Relaxed point defects in Zr3Fe5Al (C2/m)

Each is one defect in a periodic cell, named by the atoms that it adds and removes. Nearby atoms may have rearranged, and its site needn't be the most stable one. Unless it was free, the lattice is the bulk crystal's, which may come from another functional.

One Zr vacancy (Al10Fe50Zr29, net moment 79.1 μB), relaxed in r2SCAN:
89
Lattice="11.6345 0 -4.1765 10.1664 -7.5514 4.1374 -10.1664 -7.5514 -4.1374" pbc="T T T"
Fe 4.371 -10.053 -6.252
Fe 2.181 -8.794 -6.272
Fe 2.182 -6.302 -6.259
Fe 6.552 -11.321 -6.242
Fe 6.559 -8.805 -6.216
Fe 0.016 -7.551 -6.227
Fe 6.578 -6.329 -6.216
Fe 4.391 -5.109 -6.237
Zr -0.012 -10.055 -4.703
Zr 8.686 -10.058 -4.694
Zr -4.31 -7.567 -4.695
Zr 4.406 -7.558 -4.7
Zr -0.015 -5.04 -4.681
Zr 8.724 -5.05 -4.704
Al 7.27 -12.596 -4.157
Al 2.913 -10.058 -4.182
Al 11.596 -10.065 -4.157
Fe 7.276 -7.552 -4.159
Al 2.919 -5.035 -4.175
Al 7.274 -2.51 -4.177
Fe -1.448 -7.548 -4.148
Zr 10.218 -12.591 -3.638
Zr -2.881 -10.061 -3.603
Zr 5.823 -10.063 -3.566
Zr 1.425 -7.554 -3.575
Zr 10.164 -7.559 -3.637
Zr -7.305 -7.542 -3.628
Zr -2.899 -5.03 -3.621
Zr 5.826 -5.017 -3.634
Zr 10.214 -2.513 -3.645
Fe 3.631 -13.857 -2.114
Fe 8.009 -13.855 -2.063
Fe 5.81 -12.602 -2.076
Fe -0.723 -11.32 -2.068
Fe 3.645 -11.345 -2.125
Fe 7.969 -11.327 -2.075
Fe 12.296 -11.339 -2.091
Fe 1.442 -10.054 -2.119
Fe 10.143 -10.052 -2.084
Fe -0.733 -8.801 -2.086
Fe 3.649 -8.785 -2.102
Fe 7.963 -8.792 -2.104
Fe 12.331 -8.786 -2.062
Fe -2.896 -7.557 -2.071
Fe 5.812 -7.539 -2.085
Fe 14.557 -7.525 -2.088
Fe -0.728 -6.315 -2.095
Fe 3.653 -6.302 -2.06
Fe 7.986 -6.3 -2.118
Fe 12.37 -6.303 -2.058
Fe 1.47 -5.054 -2.084
Fe 10.185 -5.047 -2.095
Fe -5.038 -3.821 -2.058
Fe -0.715 -3.781 -2.079
Fe 3.639 -3.774 -2.105
Fe 8 -3.772 -2.096
Fe 12.361 -3.779 -2.113
Fe 5.811 -2.503 -2.111
Fe 3.632 -1.251 -2.142
Fe 8.011 -1.247 -2.076
Zr 14.528 -10.078 -0.887
Zr 18.943 -7.547 -0.562
Zr 5.801 -5.029 -0.56
Zr 14.517 -5.033 -0.572
Zr 1.443 -2.514 -0.562
Zr 1.54 -12.414 -0.478
Zr 10.199 -7.546 -0.536
Zr 5.52 -10.041 -0.427
Zr 1.637 -7.774 -0.423
Fe 0.019 -15.077 0
Al 4.37 -12.63 0.007
Al 8.678 -10.056 -0.011
Fe 4.371 -7.524 0
Fe 13.076 -7.545 -0.029
Al 0.032 -5.085 -0.008
Al 8.718 -5.038 -0.011
Al 4.357 -2.51 -0.02
Zr 11.678 -10.053 0.494
Zr 7.21 -7.556 0.515
Zr 15.931 -7.58 0.481
Zr 2.926 -5.059 0.516
Zr 11.643 -5.029 0.543
Fe 5.083 -6.288 2.049
Fe 7.265 -10.052 2.076
Fe 5.09 -8.76 2.056
Fe 9.46 -8.787 2.083
Fe 11.629 -7.527 2.066
Fe 9.473 -6.278 2.107
Fe 7.267 -5.035 2.073

One Fe vacancy (Al10Fe49Zr30, net moment 77.2 μB), relaxed in r2SCAN:
89
Lattice="11.6345 0 -4.1765 10.1664 -7.5514 4.1374 -10.1664 -7.5514 -4.1374" pbc="T T T"
Fe 1.467 -7.548 -8.311
Fe 2.182 -8.795 -6.256
Fe 2.176 -6.295 -6.262
Fe 4.374 -10.055 -6.238
Fe 6.569 -8.797 -6.224
Fe 0.011 -7.556 -6.233
Fe 6.565 -6.305 -6.22
Fe 4.381 -5.054 -6.233
Zr 8.69 -10.07 -4.777
Zr -0.004 -10.06 -4.697
Zr 4.41 -7.554 -4.694
Zr -4.319 -7.547 -4.687
Zr 0.003 -5.078 -4.672
Zr 8.704 -5.03 -4.717
Al 7.274 -12.603 -4.181
Al 2.921 -10.06 -4.159
Al 11.628 -10.057 -4.172
Fe 7.276 -7.555 -4.169
Fe -1.445 -7.548 -4.156
Al 11.631 -5.038 -4.174
Al 7.267 -2.509 -4.17
Al 2.914 -5.052 -4.149
Zr 10.185 -12.629 -3.657
Zr 10.13 -7.514 -3.66
Zr -2.881 -10.055 -3.643
Zr 5.851 -10.059 -3.63
Zr 1.425 -7.562 -3.619
Zr -7.293 -7.547 -3.603
Zr -2.877 -5.036 -3.615
Zr 5.837 -5.039 -3.627
Zr 10.192 -2.508 -3.632
Fe 3.623 -13.856 -2.11
Fe 8.012 -13.846 -2.067
Fe 5.807 -12.605 -2.097
Fe -0.726 -11.322 -2.07
Fe 3.638 -11.325 -2.082
Fe 7.99 -11.337 -2.099
Fe 12.365 -11.337 -2.093
Fe 1.462 -10.056 -2.083
Fe -0.732 -8.803 -2.097
Fe 3.651 -8.799 -2.054
Fe 8.005 -8.798 -2.138
Fe 12.35 -8.798 -2.054
Fe -2.906 -7.545 -2.088
Fe 5.808 -7.54 -2.089
Fe 14.547 -7.54 -2.103
Fe -0.736 -6.307 -2.097
Fe 3.646 -6.31 -2.055
Fe 7.989 -6.313 -2.114
Fe 12.366 -6.313 -2.078
Fe 1.457 -5.058 -2.068
Fe 10.177 -5.047 -2.096
Fe -0.72 -3.77 -2.083
Fe 3.634 -3.777 -2.078
Fe 7.994 -3.778 -2.096
Fe 12.361 -3.778 -2.096
Fe 5.814 -2.503 -2.092
Fe 3.619 -1.245 -2.105
Fe 8.006 -1.243 -2.073
Zr 5.804 -10.059 -0.55
Zr 14.504 -10.059 -0.562
Zr 18.929 -7.562 -0.573
Zr 14.518 -5.039 -0.565
Zr 1.431 -12.587 -0.538
Zr 1.478 -7.553 -0.533
Zr 10.225 -7.514 -0.533
Zr 5.797 -5.042 -0.549
Zr 1.435 -2.504 -0.51
Al 4.36 -12.587 -0.008
Al 8.727 -10.057 -0.02
Fe 4.36 -7.555 -0.008
Fe 13.079 -7.555 -0.023
Al 8.724 -5.038 -0.018
Al 4.36 -2.506 -0.008
Zr 2.916 -10.059 0.535
Zr 7.242 -7.553 0.518
Zr 15.945 -7.554 0.501
Zr 2.923 -5.042 0.534
Zr 11.651 -5.03 0.525
Zr 11.665 -10.07 0.585
Fe 5.07 -8.799 2.038
Fe 5.074 -6.31 2.039
Fe 5.083 -11.325 2.066
Fe 7.259 -10.056 2.068
Fe 9.453 -8.803 2.081
Fe 11.626 -7.545 2.072
Fe 9.456 -6.307 2.081
Fe 7.263 -5.058 2.053
Fe 5.086 -3.777 2.063

One Al vacancy (Al9Fe50Zr30, net moment 78.1 μB), relaxed in r2SCAN:
89
Lattice="11.6345 0 -4.1765 10.1664 -7.5514 4.1374 -10.1664 -7.5514 -4.1374" pbc="T T T"
Fe 2.178 -8.797 -6.255
Fe 2.175 -6.303 -6.269
Fe 6.551 -11.325 -6.243
Fe 4.369 -10.054 -6.241
Fe 6.563 -8.799 -6.217
Fe 0.01 -7.55 -6.227
Fe 6.564 -6.305 -6.219
Fe 4.377 -5.045 -6.248
Zr -0.012 -10.052 -4.657
Zr 8.703 -10.059 -4.695
Zr -4.316 -7.551 -4.682
Zr 4.404 -7.552 -4.698
Zr -0.009 -5.044 -4.71
Zr 8.714 -5.04 -4.712
Al 7.269 -12.594 -4.169
Fe 7.274 -7.55 -4.167
Al 2.916 -5.04 -4.174
Al 7.277 -2.508 -4.165
Al 2.916 -10.059 -4.148
Fe -1.445 -7.545 -4.141
Zr 10.196 -12.6 -3.65
Zr 10.144 -7.551 -3.654
Zr -2.892 -10.058 -3.596
Zr 5.834 -10.061 -3.625
Zr -7.298 -7.556 -3.609
Zr 1.431 -7.536 -3.612
Zr -2.878 -5.04 -3.612
Zr 5.839 -5.041 -3.628
Zr 10.2 -2.508 -3.616
Fe 12.357 -11.318 -2.171
Fe 10.185 -10.048 -2.161
Fe 3.625 -13.855 -2.108
Fe 8.009 -13.855 -2.068
Fe 5.817 -12.599 -2.088
Fe 3.632 -11.328 -2.074
Fe 8.003 -11.328 -2.103
Fe 3.646 -8.793 -2.052
Fe 7.989 -8.793 -2.125
Fe 12.357 -8.812 -2.128
Fe -2.9 -7.555 -2.065
Fe 5.817 -7.552 -2.088
Fe 14.534 -7.555 -2.111
Fe -0.73 -6.306 -2.1
Fe 3.645 -6.304 -2.06
Fe 7.989 -6.304 -2.116
Fe 12.364 -6.306 -2.077
Fe 1.457 -5.047 -2.086
Fe 10.177 -5.047 -2.09
Fe -0.722 -3.772 -2.084
Fe 3.635 -3.773 -2.095
Fe 7.999 -3.773 -2.082
Fe 12.356 -3.772 -2.092
Fe 5.817 -2.504 -2.088
Fe 3.625 -1.245 -2.12
Fe 8.009 -1.245 -2.056
Fe -0.722 -11.318 -2.006
Fe 1.45 -10.048 -2.016
Fe -0.723 -8.812 -2.049
Zr 5.8 -10.061 -0.552
Zr 14.526 -10.058 -0.58
Zr 18.932 -7.556 -0.568
Zr 10.203 -7.536 -0.564
Zr 14.513 -5.04 -0.564
Zr 1.435 -2.508 -0.56
Zr 1.438 -12.6 -0.526
Zr 1.49 -7.551 -0.522
Zr 5.796 -5.041 -0.549
Al 4.365 -12.594 -0.008
Al 8.718 -10.059 -0.028
Fe 4.36 -7.55 -0.009
Fe 13.079 -7.545 -0.035
Al 0 -5.037 0
Al 8.718 -5.04 -0.003
Al 4.357 -2.508 -0.011
Fe 0 -0.002 0
Zr 2.931 -10.059 0.519
Zr 11.647 -10.052 0.48
Zr 7.231 -7.552 0.522
Zr 15.95 -7.551 0.505
Zr 2.921 -5.04 0.535
Zr 11.644 -5.044 0.533
Fe 5.072 -8.799 2.041
Fe 5.07 -6.305 2.042
Fe 5.083 -11.325 2.067
Fe 7.266 -10.054 2.064
Fe 9.456 -8.797 2.079
Fe 11.624 -7.55 2.051
Fe 9.459 -6.303 2.093
Fe 7.257 -5.045 2.071
